Relaxed structures from a DFT study of Sc on Ir's site at the 1/2⟨110⟩ 60° dislocation in Ir (Fm-3m)

They can include metastable forms and reference structures, such as a clean host or a free molecule. Learned potentials proposed many of the starting structures, and made any amorphous part.

The defect in the dipole's cell (Ir629Sc), relaxed in PBEsol with the first 426 atoms held:
630
Lattice="41.2196 0 -0.6772 1.2199 26.5685 0.7014 0 0 8.1259" pbc="T T T"
Ir 24.336 1.26 -0.314
Ir 26.027 3.374 -0.24
Ir 32.51 5.323 -0.163
Ir 27.737 5.492 -0.171
Ir 22.82 5.698 -0.175
Ir 40.429 3.069 -0.131
Ir 37.247 5.254 -0.142
Ir 34.148 7.5 -0.118
Ir 38.822 7.468 -0.115
Ir 29.502 7.641 -0.119
Ir 24.94 7.872 -0.109
Ir 20.484 8.04 -0.073
Ir 35.735 9.694 -0.085
Ir 40.367 9.702 -0.11
Ir 31.114 9.81 -0.072
Ir 26.536 10.019 -0.053
Ir 16.011 7.983 0.024
Ir 21.998 10.23 -0.01
Ir 28.119 12.183 -0.007
Ir 23.564 12.403 0.025
Ir 17.475 10.246 0.074
Ir 19.005 12.484 0.07
Ir 25.146 14.57 0.064
Ir 15.953 14.682 0.139
Ir 20.551 14.695 0.09
Ir 22.118 16.889 0.12
Ir 12.946 10.178 0.213
Ir 14.444 12.432 0.158
Ir 11.351 14.57 0.23
Ir 23.715 19.074 0.159
Ir 11.497 7.925 0.259
Ir 9.859 12.287 0.304
Ir 23.893 25.694 0.313
Ir 8.376 9.992 0.387
Ir 5.27 12.09 0.448
Ir 6.76 14.384 0.36
Ir 2.274 7.549 0.544
Ir 6.922 7.704 0.468
Ir 3.773 9.811 0.503
Ir 2.463 0.949 0.604
Ir 3.997 3.19 0.607
Ir 0.762 5.301 0.563
Ir 5.506 5.436 0.586
Ir 0.671 11.952 0.553
Ir 7.292 1.122 0.678
Ir 8.803 3.365 0.669
Ir 10.305 5.602 0.677
Ir 12.145 1.304 0.775
Ir 17.028 1.386 0.948
Ir 13.699 3.519 0.879
Ir 21.9 1.357 1.022
Ir 18.641 3.585 1.041
Ir 23.597 3.489 1.104
Ir 15.245 5.711 1.092
Ir 34.88 5.274 1.2
Ir 39.614 5.263 1.228
Ir 30.131 5.398 1.186
Ir 25.317 5.599 1.183
Ir 20.22 5.746 1.175
Ir 36.484 7.469 1.239
Ir 41.159 7.496 1.235
Ir 31.819 7.558 1.235
Ir 27.206 7.746 1.238
Ir 18.258 8.008 1.315
Ir 22.705 7.995 1.259
Ir 33.421 9.737 1.276
Ir 38.051 9.682 1.26
Ir 28.818 9.905 1.289
Ir 24.265 10.141 1.319
Ir 19.733 10.259 1.379
Ir 25.842 12.299 1.363
Ir 21.284 12.469 1.398
Ir 22.851 14.649 1.43
Ir 5.482 23.209 1.39
Ir 6.988 25.452 1.382
Ir 13.752 7.978 1.495
Ir 15.216 10.219 1.49
Ir 16.726 12.467 1.462
Ir 13.652 14.636 1.533
Ir 18.251 14.704 1.465
Ir 24.428 16.827 1.468
Ir 15.171 16.891 1.512
Ir 19.802 16.921 1.481
Ir 12.038 19.034 1.535
Ir 16.707 19.131 1.51
Ir 21.382 19.122 1.511
Ir 8.789 21.141 1.481
Ir 13.537 21.285 1.504
Ir 18.272 21.353 1.531
Ir 10.291 23.387 1.456
Ir 15.081 23.522 1.514
Ir 11.82 25.629 1.454
Ir 12.154 12.372 1.579
Ir 9.054 14.484 1.645
Ir 10.546 16.768 1.584
Ir 7.398 18.868 1.626
Ir 23.007 21.306 1.554
Ir 24.653 23.467 1.613
Ir 19.867 23.557 1.579
Ir 16.652 25.742 1.564
Ir 21.483 25.749 1.647
Ir 9.222 7.81 1.74
Ir 10.664 10.097 1.656
Ir 7.565 12.187 1.735
Ir 5.95 16.577 1.71
Ir 6.079 9.893 1.807
Ir 4.466 14.286 1.794
Ir 1.602 3.119 1.934
Ir 3.131 5.362 1.928
Ir 4.603 7.618 1.871
Ir 1.461 9.747 1.895
Ir 2.972 12.011 1.86
Ir 4.875 1.031 1.997
Ir 6.399 3.274 1.99
Ir 7.892 5.521 1.958
Ir 9.719 1.218 2.072
Ir 11.224 3.461 2.081
Ir 14.583 1.353 2.225
Ir 19.468 1.397 2.347
Ir 16.165 3.555 2.34
Ir 12.782 5.647 2.277
Ir 24.336 1.26 2.395
Ir 21.138 3.581 2.435
Ir 26.027 3.374 2.469
Ir 32.51 5.323 2.546
Ir 27.737 5.492 2.538
Ir 17.706 5.741 2.507
Ir 22.82 5.698 2.534
Ir 40.429 3.069 2.577
Ir 37.247 5.254 2.567
Ir 34.148 7.5 2.59
Ir 38.822 7.468 2.594
Ir 29.502 7.641 2.589
Ir 24.94 7.872 2.6
Ir 20.484 8.04 2.636
Ir 35.735 9.694 2.624
Ir 40.367 9.702 2.598
Ir 31.114 9.81 2.636
Ir 16.011 7.983 2.732
Ir 26.536 10.019 2.656
Ir 21.998 10.23 2.698
Ir 28.119 12.183 2.702
Ir 23.564 12.403 2.733
Ir 4.559 25.355 2.693
Ir 17.475 10.246 2.783
Ir 19.005 12.484 2.778
Ir 25.146 14.57 2.772
Ir 15.953 14.682 2.848
Ir 20.551 14.695 2.799
Ir 17.486 16.921 2.847
Ir 22.118 16.889 2.828
Ir 6.395 21.055 2.807
Ir 11.166 21.22 2.848
Ir 7.888 23.301 2.78
Ir 12.688 23.464 2.837
Ir 9.407 25.544 2.772
Ir 12.946 10.178 2.922
Ir 14.444 12.432 2.867
Ir 11.351 14.57 2.938
Ir 12.857 16.839 2.896
Ir 9.711 18.96 2.923
Ir 14.371 19.093 2.871
Ir 19.045 19.142 2.863
Ir 23.715 19.074 2.867
Ir 15.905 21.333 2.87
Ir 20.639 21.343 2.898
Ir 17.475 23.554 2.904
Ir 14.233 25.7 2.857
Ir 11.497 7.925 2.968
Ir 9.859 12.287 3.013
Ir 8.244 16.68 2.993
Ir 22.258 23.529 2.953
Ir 23.893 25.694 3.022
Ir 19.07 25.762 2.969
Ir 8.376 9.992 3.096
Ir 6.76 14.384 3.069
Ir 5.106 18.754 3.079
Ir 6.922 7.704 3.177
Ir 3.773 9.811 3.212
Ir 5.27 12.09 3.156
Ir 2.463 0.949 3.312
Ir 3.997 3.19 3.316
Ir 0.762 5.301 3.272
Ir 5.506 5.436 3.295
Ir 2.274 7.549 3.253
Ir 0.671 11.952 3.262
Ir 7.292 1.122 3.386
Ir 8.803 3.365 3.377
Ir 10.305 5.602 3.386
Ir 12.145 1.304 3.484
Ir 13.699 3.519 3.587
Ir 17.028 1.386 3.657
Ir 21.9 1.357 3.731
Ir 18.641 3.585 3.749
Ir 23.597 3.489 3.813
Ir 15.245 5.711 3.801
Ir 34.88 5.274 3.908
Ir 39.614 5.263 3.937
Ir 30.131 5.398 3.894
Ir 25.317 5.599 3.892
Ir 20.22 5.746 3.883
Ir 36.484 7.469 3.947
Ir 41.159 7.496 3.944
Ir 31.819 7.558 3.943
Ir 27.206 7.746 3.947
Ir 18.258 8.008 4.023
Ir 22.705 7.995 3.968
Ir 33.421 9.737 3.985
Ir 38.051 9.682 3.968
Ir 28.818 9.905 3.998
Ir 24.265 10.141 4.028
Ir 19.733 10.259 4.088
Ir 25.842 12.299 4.071
Ir 21.284 12.469 4.106
Ir 22.851 14.649 4.139
Ir 5.482 23.209 4.098
Ir 6.988 25.452 4.091
Ir 13.752 7.978 4.203
Ir 15.216 10.219 4.199
Ir 16.726 12.467 4.17
Ir 13.652 14.636 4.241
Ir 18.251 14.704 4.174
Ir 24.428 16.827 4.177
Ir 15.171 16.891 4.221
Ir 19.802 16.921 4.19
Ir 12.038 19.034 4.244
Ir 16.707 19.132 4.218
Ir 21.382 19.122 4.219
Ir 8.789 21.141 4.19
Ir 13.537 21.285 4.213
Ir 18.272 21.353 4.239
Ir 10.291 23.387 4.164
Ir 15.081 23.522 4.222
Ir 11.82 25.629 4.163
Ir 12.154 12.372 4.288
Ir 10.546 16.768 4.292
Ir 7.398 18.868 4.335
Ir 23.007 21.306 4.263
Ir 24.653 23.467 4.322
Ir 19.867 23.557 4.287
Ir 16.652 25.742 4.273
Ir 9.222 7.81 4.449
Ir 10.664 10.097 4.365
Ir 7.565 12.187 4.444
Ir 9.054 14.484 4.353
Ir 5.95 16.577 4.419
Ir 21.483 25.749 4.355
Ir 6.079 9.893 4.516
Ir 4.466 14.286 4.503
Ir 1.602 3.119 4.642
Ir 3.131 5.362 4.637
Ir 4.603 7.618 4.579
Ir 1.461 9.747 4.604
Ir 2.972 12.011 4.569
Ir 4.875 1.031 4.705
Ir 6.399 3.274 4.699
Ir 7.892 5.521 4.667
Ir 9.719 1.218 4.78
Ir 11.224 3.461 4.79
Ir 14.583 1.353 4.933
Ir 16.165 3.555 5.048
Ir 12.782 5.647 4.985
Ir 24.336 1.26 5.103
Ir 19.468 1.397 5.056
Ir 21.138 3.581 5.144
Ir 26.027 3.374 5.178
Ir 27.737 5.492 5.246
Ir 17.706 5.741 5.216
Ir 22.82 5.698 5.243
Ir 40.429 3.069 5.286
Ir 32.51 5.323 5.254
Ir 37.247 5.254 5.275
Ir 34.148 7.5 5.299
Ir 38.822 7.468 5.302
Ir 29.502 7.641 5.298
Ir 24.94 7.872 5.308
Ir 20.484 8.04 5.344
Ir 35.735 9.694 5.333
Ir 40.367 9.702 5.307
Ir 31.114 9.81 5.345
Ir 16.011 7.983 5.441
Ir 26.536 10.019 5.365
Ir 21.998 10.23 5.407
Ir 28.119 12.183 5.411
Ir 23.564 12.403 5.442
Ir 4.559 25.355 5.402
Ir 17.475 10.246 5.492
Ir 19.005 12.484 5.487
Ir 25.146 14.57 5.481
Ir 20.551 14.695 5.508
Ir 22.118 16.889 5.537
Ir 6.395 21.055 5.516
Ir 7.888 23.301 5.489
Ir 12.688 23.464 5.546
Ir 9.407 25.544 5.481
Ir 12.946 10.178 5.63
Ir 14.444 12.432 5.576
Ir 11.351 14.57 5.647
Ir 15.953 14.682 5.556
Ir 12.857 16.839 5.605
Ir 17.486 16.921 5.556
Ir 9.711 18.96 5.631
Ir 14.371 19.093 5.58
Ir 19.045 19.142 5.572
Ir 23.715 19.074 5.576
Ir 11.166 21.22 5.557
Ir 15.905 21.333 5.579
Ir 20.639 21.343 5.607
Ir 17.475 23.554 5.613
Ir 14.233 25.7 5.565
Ir 11.497 7.925 5.676
Ir 9.859 12.287 5.722
Ir 8.244 16.68 5.702
Ir 22.258 23.529 5.662
Ir 23.893 25.694 5.73
Ir 19.07 25.762 5.678
Ir 8.376 9.992 5.804
Ir 6.76 14.384 5.778
Ir 5.106 18.754 5.788
Ir 6.922 7.704 5.885
Ir 3.773 9.811 5.921
Ir 5.27 12.09 5.865
Ir 2.463 0.949 6.021
Ir 3.997 3.19 6.024
Ir 0.762 5.301 5.981
Ir 5.506 5.436 6.003
Ir 2.274 7.549 5.961
Ir 0.671 11.952 5.971
Ir 7.292 1.122 6.095
Ir 8.803 3.365 6.086
Ir 10.305 5.602 6.094
Ir 12.145 1.304 6.192
Ir 13.699 3.519 6.296
Ir 17.028 1.386 6.366
Ir 21.9 1.357 6.439
Ir 23.597 3.489 6.521
Ir 18.641 3.585 6.458
Ir 15.245 5.711 6.509
Ir 34.88 5.274 6.617
Ir 39.614 5.263 6.645
Ir 30.131 5.398 6.603
Ir 25.317 5.599 6.6
Ir 20.22 5.746 6.592
Ir 36.484 7.469 6.656
Ir 41.159 7.496 6.652
Ir 31.819 7.558 6.652
Ir 27.206 7.746 6.655
Ir 18.258 8.008 6.732
Ir 22.705 7.995 6.677
Ir 33.421 9.737 6.694
Ir 38.051 9.682 6.677
Ir 28.818 9.905 6.707
Ir 24.265 10.141 6.737
Ir 19.733 10.259 6.796
Ir 25.842 12.299 6.78
Ir 21.284 12.469 6.815
Ir 22.851 14.649 6.848
Ir 5.482 23.209 6.807
Ir 6.988 25.452 6.799
Ir 13.752 7.978 6.912
Ir 15.216 10.219 6.908
Ir 16.726 12.467 6.879
Ir 18.251 14.704 6.882
Ir 24.428 16.827 6.886
Ir 15.171 16.891 6.929
Ir 19.802 16.921 6.899
Ir 16.707 19.132 6.927
Ir 21.382 19.122 6.928
Ir 8.789 21.141 6.899
Ir 13.537 21.285 6.922
Ir 18.272 21.353 6.948
Ir 10.291 23.387 6.873
Ir 15.081 23.522 6.931
Ir 11.82 25.629 6.871
Ir 12.154 12.372 6.997
Ir 13.652 14.636 6.95
Ir 10.546 16.768 7.001
Ir 7.398 18.868 7.043
Ir 12.038 19.034 6.952
Ir 23.007 21.306 6.971
Ir 24.653 23.467 7.03
Ir 19.867 23.557 6.996
Ir 16.652 25.742 6.982
Ir 10.664 10.097 7.074
Ir 9.054 14.484 7.062
Ir 5.95 16.577 7.128
Ir 21.483 25.749 7.064
Ir 9.222 7.81 7.158
Ir 6.079 9.893 7.224
Ir 7.565 12.187 7.153
Ir 4.466 14.286 7.211
Ir 3.131 5.362 7.346
Ir 4.603 7.618 7.288
Ir 1.461 9.747 7.313
Ir 2.972 12.011 7.277
Ir 4.875 1.031 7.414
Ir 1.602 3.119 7.351
Ir 6.399 3.274 7.407
Ir 7.892 5.521 7.376
Ir 9.719 1.218 7.489
Ir 11.224 3.461 7.498
Ir 14.583 1.353 7.642
Ir 12.782 5.647 7.694
Ir 19.468 1.397 7.765
Ir 16.165 3.555 7.757
Ir 21.138 3.581 7.852
Ir 17.706 5.741 7.925
Ir 4.559 25.355 8.11
Ir 6.395 21.055 8.225
Ir 7.888 23.301 8.198
Ir 9.407 25.544 8.19
Ir 12.857 16.839 8.313
Ir 17.486 16.921 8.265
Ir 9.711 18.96 8.34
Ir 14.371 19.093 8.289
Ir 19.045 19.142 8.28
Ir 11.166 21.22 8.266
Ir 15.905 21.333 8.287
Ir 20.639 21.343 8.316
Ir 12.688 23.464 8.254
Ir 17.475 23.554 8.321
Ir 14.233 25.7 8.274
Ir 8.244 16.68 8.411
Ir 22.258 23.529 8.371
Ir 19.07 25.762 8.387
Ir 5.106 18.754 8.497
Ir 34.02 0.869 -0.258
Ir 29.19 1.041 -0.291
Ir 38.846 0.854 -0.187
Ir 35.644 3.057 -0.191
Ir 30.856 3.17 -0.222
Ir 37.293 11.898 -0.064
Ir 38.824 14.133 -0.055
Ir 40.336 16.379 -0.077
Ir 41.802 18.625 -0.06
Ir 32.691 11.983 -0.033
Ir 34.264 14.154 0.002
Ir 29.708 14.351 0.036
Ir 35.822 16.351 0.027
Ir 31.285 16.507 0.079
Ir 26.729 16.742 0.107
Ir 37.29 18.637 0.098
Ir 32.894 18.672 0.141
Ir 28.345 18.904 0.157
Sc 35.209 20.811 0.204
Ir 30.172 21.055 0.213
Ir 25.38 21.24 0.207
Ir 40.247 20.883 0.279
Ir 36.868 23.028 0.346
Ir 31.92 23.157 0.284
Ir 27.054 23.381 0.269
Ir 28.73 25.5 0.339
Ir 3.664 16.477 0.444
Ir 38.504 25.238 0.439
Ir 33.598 25.277 0.369
Ir 2.172 14.21 0.515
Ir 41.785 23.073 0.478
Ir 36.429 0.845 1.125
Ir 31.609 0.945 1.076
Ir 26.765 1.152 1.052
Ir 33.253 3.097 1.145
Ir 28.448 3.266 1.123
Ir 38.035 3.049 1.189
Ir 34.991 11.921 1.308
Ir 39.59 11.914 1.265
Ir 30.398 12.069 1.334
Ir 36.548 14.113 1.328
Ir 41.103 14.161 1.253
Ir 38.077 16.361 1.334
Ir 3.973 20.987 1.34
Ir 2.133 25.281 1.274
Ir 31.982 14.231 1.373
Ir 27.43 14.466 1.405
Ir 33.549 16.386 1.409
Ir 39.541 18.619 1.396
Ir 29.015 16.634 1.451
Ir 35.082 18.505 1.504
Ir 30.629 18.793 1.505
Ir 26.037 19 1.513
Ir 32.579 20.939 1.579
Ir 37.818 20.868 1.603
Ir 27.761 21.154 1.563
Ir 29.47 23.277 1.63
Ir 34.332 23.049 1.669
Ir 36.026 25.213 1.747
Ir 31.161 25.386 1.706
Ir 26.307 25.606 1.682
Ir 2.838 18.654 1.849
Ir 39.326 23.043 1.753
Ir 0.053 0.891 1.907
Ir 1.385 16.409 1.882
Ir 40.918 25.245 1.857
Ir 34.023 0.873 2.449
Ir 29.187 1.044 2.417
Ir 1.498 20.938 2.44
Ir 38.849 0.855 2.524
Ir 35.644 3.057 2.518
Ir 30.856 3.168 2.488
Ir 37.294 11.897 2.645
Ir 40.338 16.38 2.631
Ir 41.805 18.621 2.643
Ir 32.69 11.979 2.676
Ir 34.262 14.145 2.709
Ir 38.824 14.134 2.653
Ir 29.708 14.352 2.744
Ir 35.83 16.306 2.74
Ir 3.052 23.12 2.667
Ir 31.288 16.512 2.788
Ir 26.727 16.74 2.816
Ir 37.298 18.599 2.798
Ir 32.868 18.652 2.844
Ir 28.342 18.902 2.863
Ir 35.235 20.849 2.901
Ir 30.134 21.051 2.932
Ir 25.377 21.24 2.916
Ir 40.287 20.887 2.998
Ir 36.815 22.998 3.035
Ir 31.898 23.157 2.998
Ir 27.051 23.382 2.977
Ir 28.73 25.501 3.047
Ir 38.464 25.209 3.143
Ir 33.585 25.295 3.091
Ir 2.172 14.21 3.223
Ir 3.663 16.477 3.153
Ir 41.799 23.083 3.187
Ir 36.431 0.844 3.832
Ir 31.613 0.934 3.786
Ir 26.764 1.152 3.761
Ir 28.446 3.265 3.832
Ir 38.034 3.049 3.898
Ir 33.251 3.099 3.854
Ir 34.992 11.92 4.017
Ir 39.591 11.916 3.973
Ir 30.4 12.072 4.043
Ir 36.548 14.119 4.041
Ir 41.104 14.16 3.961
Ir 38.086 16.362 4.043
Ir 2.137 25.283 3.982
Ir 31.983 14.236 4.082
Ir 27.43 14.467 4.114
Ir 33.554 16.394 4.12
Ir 39.548 18.622 4.104
Ir 3.972 20.985 4.05
Ir 29.014 16.633 4.159
Ir 35.087 18.556 4.182
Ir 30.621 18.789 4.214
Ir 26.037 18.999 4.222
Ir 32.628 20.936 4.278
Ir 37.797 20.865 4.295
Ir 27.761 21.154 4.273
Ir 29.465 23.281 4.339
Ir 34.345 23.032 4.372
Ir 31.151 25.391 4.414
Ir 26.308 25.606 4.391
Ir 39.333 23.042 4.461
Ir 36.029 25.212 4.457
Ir 0.051 0.89 4.615
Ir 1.385 16.409 4.592
Ir 2.839 18.652 4.557
Ir 40.915 25.244 4.563
Ir 29.187 1.043 5.129
Ir 1.49 20.939 5.148
Ir 34.024 0.873 5.16
Ir 38.85 0.856 5.23
Ir 35.644 3.057 5.226
Ir 30.855 3.169 5.193
Ir 40.339 16.378 5.34
Ir 37.293 11.898 5.351
Ir 32.691 11.98 5.384
Ir 34.262 14.148 5.42
Ir 38.824 14.133 5.362
Ir 35.83 16.318 5.43
Ir 41.807 18.618 5.355
Ir 3.054 23.12 5.375
Ir 29.708 14.352 5.453
Ir 31.287 16.511 5.498
Ir 26.727 16.74 5.525
Ir 37.298 18.602 5.516
Ir 32.864 18.651 5.561
Ir 28.342 18.903 5.576
Ir 35.25 20.848 5.641
Ir 30.134 21.05 5.617
Ir 25.378 21.24 5.622
Ir 40.29 20.883 5.694
Ir 31.899 23.157 5.698
Ir 27.051 23.382 5.687
Ir 36.818 23.003 5.772
Ir 33.582 25.297 5.777
Ir 28.731 25.5 5.756
Ir 2.171 14.211 5.932
Ir 3.664 16.476 5.861
Ir 41.798 23.082 5.898
Ir 38.464 25.212 5.851
Ir 36.429 0.845 6.54
Ir 31.609 0.944 6.497
Ir 26.765 1.152 6.47
Ir 28.448 3.266 6.54
Ir 38.035 3.049 6.607
Ir 33.253 3.097 6.562
Ir 34.991 11.921 6.726
Ir 39.59 11.913 6.682
Ir 41.103 14.161 6.67
Ir 2.138 25.284 6.691
Ir 30.399 12.069 6.75
Ir 36.547 14.113 6.75
Ir 31.981 14.232 6.792
Ir 27.43 14.467 6.823
Ir 33.55 16.386 6.829
Ir 38.078 16.361 6.753
Ir 35.082 18.503 6.844
Ir 39.543 18.624 6.813
Ir 3.972 20.986 6.757
Ir 29.014 16.635 6.868
Ir 30.63 18.796 6.926
Ir 26.037 19 6.931
Ir 32.566 20.937 6.977
Ir 37.823 20.868 6.988
Ir 27.76 21.154 6.984
Ir 29.467 23.277 7.049
Ir 34.337 23.051 7.08
Ir 31.16 25.385 7.122
Ir 26.308 25.605 7.1
Ir 39.331 23.048 7.167
Ir 36.026 25.211 7.166
Ir 0.053 0.891 7.324
Ir 1.384 16.41 7.302
Ir 2.838 18.653 7.267
Ir 40.923 25.246 7.269
Ir 1.492 20.937 7.855
Ir 3.046 23.119 8.083
